Relaxed structures: P63mc BeO(10-10) on Pnma BaCO3(100)

4 cells of BeO(10-10) on 1 of BaCO3(100), with [1-21-3] along [010]; the film is strained by +5.0% and −3.7% in the plane and +0.2% along its normal. The learned potential PET-MAD placed the film on the substrate, for up to three pairs of terminations. DFT then relaxed up to 6 Å on each side of the interface, with the rest of the substrate held and the rest of the film rigid, and the same atoms of each slab alone.

The interface (12 Ba, 56 Be, 12 C and 92 O atoms), relaxed in r2SCAN+rVV10:
172
Lattice="5.3228 0 0 0 8.9186 0 0 0 48" pbc="T T F"
O 0.221 1.583 7.043
C 1.335 2.238 7.024
O 1.337 3.523 7.038
O 2.446 1.579 7.068
Ba 3.994 3.58 7.89
Ba 1.326 8.274 7.991
O 2.872 6.088 8.859
O 5.106 6.087 8.87
C 3.989 6.724 8.887
O 3.99 8.019 8.878
O 1.331 0.887 10.121
C 1.332 2.182 10.076
O 0.215 2.82 10.079
O 2.448 2.82 10.084
Ba 1.333 5.201 11.001
Ba 3.991 0.742 11.104
O 3.992 5.343 12.055
C 3.992 6.636 12.104
O 2.871 7.284 12.104
O 5.113 7.284 12.104
O 0.21 1.635 13.161
O 2.452 1.635 13.161
C 1.331 2.283 13.162
O 1.331 3.576 13.211
Ba 3.992 3.711 14.226
Ba 1.331 8.171 14.175
O 2.871 6.094 15.24
O 5.113 6.094 15.24
C 3.992 6.742 15.239
O 3.992 8.036 15.19
O 1.331 0.883 16.346
C 1.331 2.176 16.297
O 0.21 2.825 16.297
O 2.452 2.825 16.297
Ba 1.331 5.207 17.311
Ba 3.992 0.748 17.362
O 3.992 5.343 18.326
C 3.992 6.636 18.375
O 2.871 7.284 18.376
O 5.113 7.284 18.376
O 0.21 1.635 19.432
O 2.452 1.635 19.432
C 1.331 2.283 19.433
O 1.33 3.569 19.494
Ba 3.994 3.714 20.5
Ba 1.332 8.163 20.457
O 5.1 6.079 21.294
O 3.992 8.031 21.333
C 4.008 6.744 21.437
O 2.898 6.108 21.647
O 2.445 2.8 22.587
C 1.328 2.168 22.676
O 0.214 2.822 22.72
O 1.319 0.88 22.778
Ba 3.986 0.735 23.649
Ba 1.379 5.166 23.686
O 4.992 7.204 23.798
C 4.051 6.642 24.385
O 4.092 5.367 24.676
O 2.959 7.299 24.695
O 3.667 1.942 26.238
O 2.291 4.179 26.248
Be 3.692 4.969 26.259
O 0.999 6.4 26.303
Be 2.394 7.154 26.275
O 4.994 8.656 26.296
Be 0.991 0.433 26.561
Be 4.97 2.69 26.556
Be 2.474 2.791 26.929
Be 3.796 0.526 26.988
O 0.957 1.935 26.983
O 4.936 4.159 27
Be 1.157 5.008 26.996
Be 5.142 7.202 26.974
O 2.298 8.632 26.998
O 3.624 6.391 27.051
O 4.295 0.826 28.581
Be 0.452 1.64 28.641
O 2.959 3.045 28.561
Be 4.433 3.896 28.595
O 1.629 5.273 28.591
Be 3.123 6.103 28.577
O 0.308 7.515 28.588
Be 1.797 8.306 28.606
O 1.629 0.816 29.364
Be 3.133 1.657 29.355
O 0.291 3.049 29.365
Be 1.808 3.884 29.353
O 4.289 5.28 29.378
Be 0.474 6.109 29.357
O 2.964 7.509 29.375
Be 4.465 8.332 29.359
Be 1.131 0.529 30.917
O 3.625 1.935 30.904
Be 5.123 2.759 30.917
O 2.294 4.164 30.904
Be 3.792 4.989 30.917
O 0.963 6.394 30.904
Be 2.462 7.218 30.917
O 4.955 8.624 30.904
Be 3.792 0.531 31.697
O 0.965 1.933 31.71
Be 2.461 2.761 31.697
O 4.957 4.163 31.71
Be 1.131 4.99 31.697
O 3.626 6.392 31.71
Be 5.123 7.22 31.697
O 2.295 8.622 31.71
O 4.29 0.82 33.237
O 2.959 3.05 33.237
O 1.629 5.279 33.237
O 0.298 7.509 33.237
Be 0.466 1.644 33.25
Be 4.458 3.874 33.25
Be 3.127 6.104 33.25
Be 1.796 8.333 33.25
O 1.63 0.818 34.043
Be 3.126 1.646 34.03
O 0.299 3.048 34.043
Be 1.796 3.875 34.03
O 4.291 5.277 34.043
Be 0.465 6.105 34.03
O 2.961 7.507 34.043
Be 4.457 8.335 34.03
Be 1.131 0.529 35.584
O 3.625 1.935 35.571
Be 5.123 2.759 35.584
O 2.294 4.164 35.571
Be 3.792 4.989 35.584
O 0.963 6.394 35.571
Be 2.462 7.218 35.584
O 4.955 8.624 35.571
Be 3.792 0.531 36.364
O 0.965 1.933 36.377
Be 2.461 2.761 36.364
O 4.957 4.163 36.377
Be 1.131 4.99 36.364
O 3.626 6.392 36.377
Be 5.123 7.22 36.364
O 2.295 8.622 36.377
O 4.294 0.82 37.908
Be 0.48 1.654 37.925
O 2.963 3.05 37.908
Be 4.472 3.884 37.925
O 1.633 5.28 37.908
Be 3.142 6.113 37.925
O 0.302 7.509 37.908
Be 1.811 8.343 37.925
O 1.639 0.823 38.692
Be 3.111 1.636 38.651
O 0.308 3.053 38.692
Be 1.781 3.866 38.651
O 4.3 5.283 38.692
Be 0.45 6.096 38.651
O 2.969 7.512 38.692
Be 4.442 8.325 38.651
Be 1.148 0.537 40.341
O 3.627 1.94 40.28
Be 5.14 2.766 40.341
O 2.296 4.169 40.28
Be 3.81 4.996 40.341
O 0.965 6.399 40.28
Be 2.479 7.226 40.341
O 4.957 8.629 40.28
Be 3.644 0.447 40.753
Be 2.314 2.677 40.753
Be 0.983 4.907 40.753
Be 4.975 7.136 40.753
O 1.006 1.957 40.979
O 4.998 4.186 40.979
O 3.667 6.416 40.979
O 2.336 8.646 40.979

The strained slab of P63mc BeO(10-10) alone (56 Be and 56 O atoms), relaxed in r2SCAN+rVV10:
112
Lattice="5.3228 0 0 0 8.9186 0 0 0 28" pbc="T T F"
O 3.665 1.95 6.655
O 2.334 4.18 6.655
O 1.004 6.41 6.655
O 4.995 8.639 6.655
Be 0.979 0.442 6.867
Be 4.971 2.671 6.867
Be 3.64 4.901 6.867
Be 2.31 7.131 6.867
Be 3.806 0.53 7.284
O 0.957 1.931 7.348
Be 2.475 2.76 7.284
O 4.949 4.161 7.348
Be 1.145 4.99 7.284
O 3.618 6.391 7.348
Be 5.137 7.219 7.284
O 2.287 8.62 7.348
O 4.296 0.817 8.948
O 2.966 3.047 8.948
O 1.635 5.276 8.948
O 0.304 7.506 8.948
Be 0.445 1.633 8.981
Be 4.437 3.863 8.981
Be 3.106 6.092 8.981
Be 1.776 8.322 8.981
O 1.626 0.815 9.727
Be 3.139 1.649 9.711
O 0.295 3.045 9.727
Be 1.809 3.878 9.711
O 4.287 5.274 9.727
Be 0.478 6.108 9.711
O 2.957 7.504 9.727
Be 4.47 8.338 9.711
Be 1.129 0.526 11.278
O 3.623 1.931 11.265
Be 5.121 2.755 11.278
O 2.293 4.16 11.265
Be 3.791 4.985 11.278
O 0.962 6.39 11.265
Be 2.46 7.215 11.278
O 4.954 8.62 11.265
Be 3.79 0.527 12.058
O 0.963 1.929 12.071
Be 2.46 2.757 12.058
O 4.955 4.159 12.071
Be 1.129 4.986 12.058
O 3.624 6.388 12.071
Be 5.121 7.216 12.058
O 2.294 8.618 12.071
O 4.289 0.816 13.598
Be 0.464 1.64 13.611
O 2.958 3.046 13.598
Be 4.456 3.87 13.611
O 1.627 5.275 13.598
Be 3.125 6.1 13.611
O 0.296 7.505 13.598
Be 1.795 8.329 13.611
O 1.629 0.814 14.404
Be 3.125 1.642 14.391
O 0.298 3.044 14.404
Be 1.794 3.872 14.391
O 4.29 5.274 14.404
Be 0.464 6.101 14.391
O 2.959 7.503 14.404
Be 4.456 8.331 14.391
Be 1.129 0.526 15.944
O 3.623 1.931 15.931
Be 5.121 2.755 15.944
O 2.293 4.16 15.931
Be 3.791 4.985 15.944
O 0.962 6.39 15.931
Be 2.46 7.215 15.944
O 4.954 8.62 15.931
Be 3.79 0.527 16.724
O 0.963 1.929 16.737
Be 2.46 2.757 16.724
O 4.955 4.159 16.737
Be 1.129 4.986 16.724
O 3.624 6.388 16.737
Be 5.121 7.216 16.724
O 2.294 8.618 16.737
O 4.292 0.816 18.269
Be 0.479 1.65 18.286
O 2.962 3.046 18.269
Be 4.471 3.88 18.286
O 1.631 5.276 18.269
Be 3.14 6.109 18.286
O 0.3 7.505 18.269
Be 1.809 8.339 18.286
Be 3.11 1.633 19.012
Be 1.779 3.862 19.012
Be 0.448 6.092 19.012
Be 4.44 8.322 19.012
O 1.637 0.819 19.053
O 0.306 3.049 19.053
O 4.299 5.279 19.053
O 2.968 7.508 19.053
O 3.625 1.936 20.641
O 2.294 4.165 20.641
O 0.963 6.395 20.641
O 4.956 8.625 20.641
Be 1.147 0.533 20.702
Be 5.139 2.763 20.702
Be 3.808 4.992 20.702
Be 2.477 7.222 20.702
Be 3.643 0.443 21.114
Be 2.312 2.673 21.114
Be 0.981 4.903 21.114
Be 4.973 7.132 21.114
O 1.004 1.953 21.34
O 4.996 4.182 21.34
O 3.665 6.412 21.34
O 2.335 8.642 21.34
